Relaxed crystal structures

MgBe15Ge16P32 (P-4), relaxed in HSE06:
{"group": "P-4", "cell": {"a": 10.41, "c": 10.432}, "sites": [["Mg", "1a", 0, 0, 0], ["Be", "1c", 0.5, 0.5, 0], ["Be", "2g", 0, 0.5, 0.0001], ["Be", "4h", 0.0007, 0.2543, 0.2541], ["Be", "4h", 0.2498, 0.25, 0.5], ["Be", "4h", 0.2502, 0.5007, 0.7497], ["Ge", "1b", 0, 0, 0.5], ["Ge", "1d", 0.5, 0.5, 0.5], ["Ge", "2g", 0, 0.5, 0.4997], ["Ge", "4h", 0.0004, 0.2538, 0.7469], ["Ge", "4h", 0.2503, 0.5003, 0.25], ["Ge", "4h", 0.2536, 0.2543, 0.9993], ["P", "4h", 0.1127, 0.3755, 0.1249], ["P", "4h", 0.1253, 0.1373, 0.3751], ["P", "4h", 0.1252, 0.6121, 0.8754], ["P", "4h", 0.1249, 0.6364, 0.3765], ["P", "4h", 0.1249, 0.8611, 0.1383], ["P", "4h", 0.1377, 0.3771, 0.6233], ["P", "4h", 0.3624, 0.6254, 0.6248], ["P", "4h", 0.3773, 0.3907, 0.8746]]}

Be15Ge16SbP32 (P-4), relaxed in HSE06:
{"group": "P-4", "cell": {"a": 10.421, "c": 10.465}, "sites": [["Be", "1a", 0, 0, 0], ["Be", "2g", 0, 0.5, 0.0003], ["Be", "4h", 0.0007, 0.2495, 0.7493], ["Be", "4h", 0.2437, 0.5036, 0.256], ["Be", "4h", 0.2498, 0.75, 0.5004], ["Ge", "1b", 0, 0, 0.5], ["Ge", "1d", 0.5, 0.5, 0.5], ["Ge", "2g", 0, 0.5, 0.499], ["Ge", "4h", 0.0008, 0.2494, 0.2507], ["Ge", "4h", 0.2424, 0.7561, 0.0014], ["Ge", "4h", 0.2429, 0.4981, 0.7437], ["Sb", "1c", 0.5, 0.5, 0], ["P", "4h", 0.1079, 0.878, 0.8744], ["P", "4h", 0.1111, 0.3747, 0.8757], ["P", "4h", 0.1223, 0.6383, 0.6224], ["P", "4h", 0.124, 0.6122, 0.1252], ["P", "4h", 0.1254, 0.138, 0.6244], ["P", "4h", 0.1373, 0.3754, 0.3764], ["P", "4h", 0.3509, 0.365, 0.1489], ["P", "4h", 0.3622, 0.6252, 0.3758]]}

Be15Ge17P32 (P-4), no spin, relaxed in HSE06:
{"group": "P-4", "cell": {"a": 10.362, "c": 10.436}, "sites": [["Be", "1a", 0, 0, 0], ["Be", "2g", 0, 0.5, 0.0003], ["Be", "4h", -0.0001, 0.2496, 0.7494], ["Be", "4h", 0.247, 0.5033, 0.2527], ["Be", "4h", 0.2496, 0.7503, 0.5002], ["Ge", "1b", 0, 0, 0.5], ["Ge", "1d", 0.5, 0.5, 0.5], ["Ge", "2g", 0, 0.5, 0.4989], ["Ge", "4h", 0.0006, 0.2497, 0.2509], ["Ge", "4h", 0.2457, 0.7537, 0.0037], ["Ge", "4h", 0.2458, 0.4966, 0.7456], ["Ge", "1c", 0.5, 0.5, 0], ["P", "4h", 0.1104, 0.8758, 0.8743], ["P", "4h", 0.11, 0.3751, 0.8749], ["P", "4h", 0.1242, 0.639, 0.6239], ["P", "4h", 0.1238, 0.6114, 0.1256], ["P", "4h", 0.125, 0.1382, 0.6247], ["P", "4h", 0.1392, 0.3747, 0.3751], ["P", "4h", 0.366, 0.3793, 0.134], ["P", "4h", 0.3611, 0.6249, 0.3761]]}

Be15InGe16P32 (P-4), relaxed in HSE06:
{"group": "P-4", "cell": {"a": 10.408, "c": 10.444}, "sites": [["Be", "1a", 0, 0, 0], ["Be", "2g", 0, 0.5, 0.0002], ["Be", "4h", 0.0006, 0.2496, 0.7496], ["Be", "4h", 0.2447, 0.5019, 0.2548], ["Be", "4h", 0.2497, 0.7502, 0.5], ["In", "1c", 0.5, 0.5, 0], ["Ge", "1b", 0, 0, 0.5], ["Ge", "1d", 0.5, 0.5, 0.5], ["Ge", "2g", 0, 0.5, 0.4995], ["Ge", "4h", 0.0001, 0.2495, 0.2507], ["Ge", "4h", 0.2444, 0.4985, 0.7447], ["Ge", "4h", 0.2438, 0.7551, 0.0014], ["P", "4h", 0.109, 0.8775, 0.8742], ["P", "4h", 0.1111, 0.3748, 0.8754], ["P", "4h", 0.1227, 0.6388, 0.6229], ["P", "4h", 0.1241, 0.612, 0.1252], ["P", "4h", 0.1251, 0.1383, 0.6246], ["P", "4h", 0.1369, 0.3749, 0.3766], ["P", "4h", 0.3588, 0.3723, 0.1409], ["P", "4h", 0.3619, 0.6251, 0.3756]]}

Be15Ge16BiP32 (P-4), relaxed in HSE06:
{"group": "P-4", "cell": {"a": 10.439, "c": 10.473}, "sites": [["Be", "1a", 0, 0, 0], ["Be", "2g", 0, 0.5, 0.0003], ["Be", "4h", 0.0009, 0.2494, 0.7493], ["Be", "4h", 0.243, 0.5033, 0.2567], ["Be", "4h", 0.2498, 0.75, 0.5002], ["Ge", "1b", 0, 0, 0.5], ["Ge", "1d", 0.5, 0.5, 0.5], ["Ge", "2g", 0, 0.5, 0.499], ["Ge", "4h", 0.0006, 0.2494, 0.2506], ["Ge", "4h", 0.2414, 0.7569, 0.0011], ["Ge", "4h", 0.2421, 0.4984, 0.7433], ["Bi", "1c", 0.5, 0.5, 0], ["P", "4h", 0.1073, 0.8787, 0.8742], ["P", "4h", 0.1111, 0.3746, 0.8758], ["P", "4h", 0.1217, 0.6383, 0.6219], ["P", "4h", 0.1239, 0.6122, 0.1252], ["P", "4h", 0.1255, 0.138, 0.6244], ["P", "4h", 0.1366, 0.3755, 0.3769], ["P", "4h", 0.3481, 0.3619, 0.1515], ["P", "4h", 0.3626, 0.6253, 0.3756]]}

Be15Ge16SbP32 (P-4), relaxed in r2SCAN:
{"group": "P-4", "cell": {"a": 10.45, "c": 10.463}, "sites": [["Be", "1a", 0, 0, 0], ["Be", "2g", 0, 0.5, 0.0003], ["Be", "4h", 0.0006, 0.2495, 0.7494], ["Be", "4h", 0.2436, 0.5036, 0.2559], ["Be", "4h", 0.2496, 0.75, 0.5005], ["Ge", "1b", 0, 0, 0.5], ["Ge", "1d", 0.5, 0.5, 0.5], ["Ge", "2g", 0, 0.5, 0.4989], ["Ge", "4h", 0.0008, 0.2494, 0.2508], ["Ge", "4h", 0.2425, 0.7563, 0.0016], ["Ge", "4h", 0.243, 0.4978, 0.7435], ["Sb", "1c", 0.5, 0.5, 0], ["P", "4h", 0.1082, 0.878, 0.8743], ["P", "4h", 0.1111, 0.3746, 0.8755], ["P", "4h", 0.1224, 0.6381, 0.6226], ["P", "4h", 0.1239, 0.6125, 0.1252], ["P", "4h", 0.1253, 0.1379, 0.6244], ["P", "4h", 0.1373, 0.3752, 0.3763], ["P", "4h", 0.351, 0.3649, 0.1489], ["P", "4h", 0.3618, 0.6252, 0.3758]]}

Be15TlGe16P32 (P-4), relaxed in r2SCAN:
{"group": "P-4", "cell": {"a": 10.441, "c": 10.454}, "sites": [["Be", "1a", 0, 0, 0], ["Be", "2g", 0, 0.5, 0.0002], ["Be", "4h", 0.0007, 0.2497, 0.7495], ["Be", "4h", 0.2441, 0.5021, 0.2553], ["Be", "4h", 0.2497, 0.7501, 0.4999], ["Tl", "1c", 0.5, 0.5, 0], ["Ge", "1b", 0, 0, 0.5], ["Ge", "1d", 0.5, 0.5, 0.5], ["Ge", "2g", 0, 0.5, 0.4993], ["Ge", "4h", 0.0001, 0.2493, 0.2508], ["Ge", "4h", 0.2442, 0.4987, 0.7443], ["Ge", "4h", 0.2436, 0.7553, 0.0012], ["P", "4h", 0.1089, 0.8776, 0.8742], ["P", "4h", 0.1114, 0.375, 0.8754], ["P", "4h", 0.1225, 0.6386, 0.6226], ["P", "4h", 0.1239, 0.6124, 0.1252], ["P", "4h", 0.1252, 0.1381, 0.6246], ["P", "4h", 0.1366, 0.3747, 0.3767], ["P", "4h", 0.3567, 0.3706, 0.1429], ["P", "4h", 0.3619, 0.6251, 0.3755]]}

Be15Ge16AsP32 (P-4), relaxed in r2SCAN:
{"group": "P-4", "cell": {"a": 10.424, "c": 10.438}, "sites": [["Be", "1a", 0, 0, 0], ["Be", "2g", 0, 0.5, 0.0003], ["Be", "4h", 0.0004, 0.2497, 0.7495], ["Be", "4h", 0.2454, 0.5031, 0.2541], ["Be", "4h", 0.2498, 0.7501, 0.5005], ["Ge", "1b", 0, 0, 0.5], ["Ge", "1d", 0.5, 0.5, 0.5], ["Ge", "2g", 0, 0.5, 0.4991], ["Ge", "4h", 0.0006, 0.2494, 0.2506], ["Ge", "4h", 0.2445, 0.7546, 0.0015], ["Ge", "4h", 0.2451, 0.498, 0.7455], ["As", "1c", 0.5, 0.5, 0], ["P", "4h", 0.1091, 0.877, 0.8744], ["P", "4h", 0.1112, 0.3748, 0.8755], ["P", "4h", 0.1233, 0.6381, 0.6235], ["P", "4h", 0.124, 0.6124, 0.1252], ["P", "4h", 0.1252, 0.138, 0.6245], ["P", "4h", 0.1379, 0.3751, 0.3755], ["P", "4h", 0.3582, 0.3724, 0.1413], ["P", "4h", 0.3618, 0.6252, 0.3757]]}

AgBe15Ge16P32 (P-4), relaxed in r2SCAN:
{"group": "P-4", "cell": {"a": 10.409, "c": 10.448}, "sites": [["Ag", "1a", 0, 0, 0], ["Be", "1c", 0.5, 0.5, 0], ["Be", "2g", 0, 0.5, 0], ["Be", "4h", 0.0011, 0.2537, 0.2535], ["Be", "4h", 0.2497, 0.2501, 0.5003], ["Be", "4h", 0.2497, 0.501, 0.7498], ["Ge", "1b", 0, 0, 0.5], ["Ge", "1d", 0.5, 0.5, 0.5], ["Ge", "2g", 0, 0.5, 0.4993], ["Ge", "4h", 0.0011, 0.2525, 0.7477], ["Ge", "4h", 0.2505, 0.5001, 0.2495], ["Ge", "4h", 0.2521, 0.2526, 0.9985], ["P", "4h", 0.1128, 0.3752, 0.1245], ["P", "4h", 0.1221, 0.8628, 0.1375], ["P", "4h", 0.1254, 0.137, 0.3752], ["P", "4h", 0.1248, 0.613, 0.8756], ["P", "4h", 0.1252, 0.6365, 0.3759], ["P", "4h", 0.1375, 0.3771, 0.6232], ["P", "4h", 0.3623, 0.6254, 0.6247], ["P", "4h", 0.3769, 0.3906, 0.8745]]}

AuBe15Ge16P32 (P-4), relaxed in r2SCAN:
{"group": "P-4", "cell": {"a": 10.403, "c": 10.45}, "sites": [["Au", "1a", 0, 0, 0], ["Be", "1c", 0.5, 0.5, 0], ["Be", "2g", 0, 0.5, 0], ["Be", "4h", 0.0012, 0.2536, 0.7465], ["Be", "4h", 0.2498, 0.2502, 0.4997], ["Be", "4h", 0.2497, 0.501, 0.2502], ["Ge", "1b", 0, 0, 0.5], ["Ge", "1d", 0.5, 0.5, 0.5], ["Ge", "2g", 0, 0.5, 0.5008], ["Ge", "4h", 0.001, 0.2524, 0.2524], ["Ge", "4h", 0.2505, 0.4999, 0.7505], ["Ge", "4h", 0.2518, 0.2522, 0.0014], ["P", "4h", 0.1127, 0.3751, 0.8756], ["P", "4h", 0.1206, 0.8641, 0.8633], ["P", "4h", 0.1254, 0.1371, 0.6247], ["P", "4h", 0.1247, 0.6132, 0.1244], ["P", "4h", 0.1254, 0.6365, 0.6243], ["P", "4h", 0.1376, 0.377, 0.3768], ["P", "4h", 0.3623, 0.6253, 0.3752], ["P", "4h", 0.3766, 0.3903, 0.1255]]}

Be15PbGe16P32 (P-4), relaxed in HSE06:
{"group": "P-4", "cell": {"a": 10.444, "c": 10.462}, "sites": [["Be", "1a", 0, 0, 0], ["Be", "2g", 0, 0.5, 0.0002], ["Be", "4h", 0.0007, 0.2495, 0.7495], ["Be", "4h", 0.2432, 0.5031, 0.2563], ["Be", "4h", 0.2497, 0.7498, 0.5006], ["Pb", "1c", 0.5, 0.5, 0], ["Ge", "1b", 0, 0, 0.5], ["Ge", "1d", 0.5, 0.5, 0.5], ["Ge", "2g", 0, 0.5, 0.4991], ["Ge", "4h", 0.0011, 0.2496, 0.2506], ["Ge", "4h", 0.2431, 0.4991, 0.7438], ["Ge", "4h", 0.2425, 0.7561, 0.0002], ["P", "4h", 0.1078, 0.8785, 0.8748], ["P", "4h", 0.1116, 0.3744, 0.8755], ["P", "4h", 0.1219, 0.6377, 0.6224], ["P", "4h", 0.1241, 0.613, 0.1251], ["P", "4h", 0.1255, 0.1374, 0.6244], ["P", "4h", 0.137, 0.3756, 0.3768], ["P", "4h", 0.3485, 0.363, 0.1511], ["P", "4h", 0.3622, 0.6255, 0.3756]]}

Be15SnGe16P32 (P-4), relaxed in HSE06:
{"group": "P-4", "cell": {"a": 10.388, "c": 10.464}, "sites": [["Be", "1a", 0, 0, 0], ["Be", "2g", 0, 0.5, 0.0003], ["Be", "4h", 0.0003, 0.2495, 0.7494], ["Be", "4h", 0.2446, 0.5033, 0.2549], ["Be", "4h", 0.2495, 0.7503, 0.5001], ["Sn", "1c", 0.5, 0.5, 0], ["Ge", "1b", 0, 0, 0.5], ["Ge", "1d", 0.5, 0.5, 0.5], ["Ge", "2g", 0, 0.5, 0.499], ["Ge", "4h", 0.0003, 0.2495, 0.2511], ["Ge", "4h", 0.2433, 0.7558, 0.0034], ["Ge", "4h", 0.2436, 0.4966, 0.7434], ["P", "4h", 0.1093, 0.8771, 0.8741], ["P", "4h", 0.1102, 0.375, 0.8752], ["P", "4h", 0.1229, 0.6391, 0.6229], ["P", "4h", 0.1237, 0.6117, 0.1254], ["P", "4h", 0.125, 0.1383, 0.6246], ["P", "4h", 0.1379, 0.3747, 0.3761], ["P", "4h", 0.3587, 0.3719, 0.1414], ["P", "4h", 0.3612, 0.6249, 0.3762]]}

Be15HgGe16P32 (P-4), relaxed in HSE06:
{"group": "P-4", "cell": {"a": 10.414, "c": 10.437}, "sites": [["Be", "1a", 0, 0, 0], ["Be", "2g", 0, 0.5, 0.0001], ["Be", "4h", 0.0008, 0.2499, 0.7497], ["Be", "4h", 0.2451, 0.5009, 0.2545], ["Be", "4h", 0.2499, 0.7498, 0.4999], ["Hg", "1c", 0.5, 0.5, 0], ["Ge", "1b", 0, 0, 0.5], ["Ge", "1d", 0.5, 0.5, 0.5], ["Ge", "2g", 0, 0.5, 0.4996], ["Ge", "4h", 0.0002, 0.2495, 0.2499], ["Ge", "4h", 0.2453, 0.7538, 0.9993], ["Ge", "4h", 0.246, 0.5005, 0.7466], ["P", "4h", 0.109, 0.8774, 0.8746], ["P", "4h", 0.1124, 0.3749, 0.8756], ["P", "4h", 0.1228, 0.6377, 0.623], ["P", "4h", 0.1254, 0.1377, 0.6248], ["P", "4h", 0.1245, 0.6127, 0.1248], ["P", "4h", 0.1362, 0.3749, 0.3766], ["P", "4h", 0.3593, 0.3741, 0.14], ["P", "4h", 0.3629, 0.6253, 0.375]]}

Be15CdGe16P32 (P-4), relaxed in HSE06:
{"group": "P-4", "cell": {"a": 10.416, "c": 10.437}, "sites": [["Be", "1a", 0, 0, 0], ["Be", "2g", 0, 0.5, 0.0001], ["Be", "4h", 0.0008, 0.2499, 0.7497], ["Be", "4h", 0.2451, 0.5008, 0.2546], ["Be", "4h", 0.2499, 0.7498, 0.4999], ["Cd", "1c", 0.5, 0.5, 0], ["Ge", "1b", 0, 0, 0.5], ["Ge", "1d", 0.5, 0.5, 0.5], ["Ge", "2g", 0, 0.5, 0.4997], ["Ge", "4h", 0.0003, 0.2496, 0.25], ["Ge", "4h", 0.2452, 0.7539, 0.9993], ["Ge", "4h", 0.2459, 0.5005, 0.7466], ["P", "4h", 0.109, 0.8775, 0.8746], ["P", "4h", 0.1123, 0.3748, 0.8755], ["P", "4h", 0.1227, 0.6376, 0.623], ["P", "4h", 0.1254, 0.1376, 0.6248], ["P", "4h", 0.1245, 0.6127, 0.1249], ["P", "4h", 0.1362, 0.375, 0.3767], ["P", "4h", 0.3591, 0.3736, 0.1402], ["P", "4h", 0.3629, 0.6253, 0.375]]}
